Relaxed point defects in Sc3CrO6 (R-3)

Each is one defect in a periodic cell, named by the atoms that it adds and removes. Nearby atoms may have rearranged, and its site needn't be the most stable one. Unless it was free, the lattice is the bulk crystal's, which may come from another functional.

One O vacancy (Cr8O47Sc24), relaxed in r2SCAN:
79
Lattice="-4.3854 7.5957 0 8.7708 0 0 0 20.2553 -13.6179" pbc="T T T"
O 3.695 19.303 -12.93
O -1.019 23.924 -12.937
O 1.713 25.122 -12.918
O 0.578 18.841 -12.388
O 7.253 20.466 -12.385
O 0.94 21.47 -12.402
Sc 5.181 20.755 -12.304
Sc 2.23 23.112 -12.307
Sc -3.026 24.5 -12.305
Cr 4.379 17.723 -11.909
Sc -0.796 22.295 -11.583
Sc 7.415 18.557 -11.521
Sc 2.155 19.936 -11.528
O 3.451 21.583 -11.461
O 3.811 24.208 -11.463
O -2.846 22.577 -11.434
O 2.659 17.917 -10.914
O 5.404 19.117 -10.903
O 0.657 23.696 -10.884
Cr 0.006 15.202 -10.218
O -1.025 18.864 -9.531
O 1.74 20.08 -9.537
O 0.573 13.79 -8.979
O 7.275 15.425 -8.979
O 0.939 16.416 -8.995
Sc 5.234 15.748 -8.876
Sc 2.226 18.065 -8.896
Sc -3.014 19.456 -8.905
Cr -0.019 20.337 -8.58
Sc 7.406 13.497 -8.138
Sc 2.114 14.903 -8.079
O 3.45 16.498 -8.067
Sc -0.765 17.256 -8.113
O 3.813 19.15 -8.051
O -2.853 17.546 -8.032
O 2.666 12.915 -7.528
O 5.396 14.112 -7.542
O 0.741 18.618 -7.477
Cr 8.769 10.135 -6.814
O 3.675 9.179 -6.108
O -1.034 13.806 -6.131
O 1.706 15.022 -6.102
O 0.576 8.718 -5.576
O 7.263 10.337 -5.558
O 0.937 11.349 -5.585
Sc 5.188 10.629 -5.5
Sc 2.228 12.993 -5.51
Sc -3.032 14.374 -5.519
Cr 4.371 7.602 -5.099
Sc 7.413 8.431 -4.706
Sc 2.154 9.811 -4.725
O 3.441 11.462 -4.653
Sc -0.803 12.166 -4.723
O -2.871 12.464 -4.652
O 3.805 14.085 -4.652
O 2.651 7.783 -4.096
O 5.404 8.988 -4.084
O 0.692 13.608 -4.099
Cr 4.384 12.666 -3.414
O 3.683 4.117 -2.717
O -1.022 8.735 -2.709
O 1.716 9.945 -2.719
O 0.577 3.65 -2.173
O 7.251 5.275 -2.174
O 0.934 6.275 -2.164
Sc 5.179 5.566 -2.099
Sc 2.221 7.923 -2.096
Sc -3.029 9.305 -2.091
Cr 4.384 2.537 -1.701
Sc 7.407 3.361 -1.328
Sc 2.152 4.741 -1.31
Sc -0.799 7.094 -1.312
O 3.442 6.386 -1.242
O -2.871 7.387 -1.244
O 3.802 9.015 -1.243
O 2.666 2.725 -0.688
O 5.41 3.931 -0.691
O 0.695 8.549 -0.687
Cr 4.384 7.593 -0.01
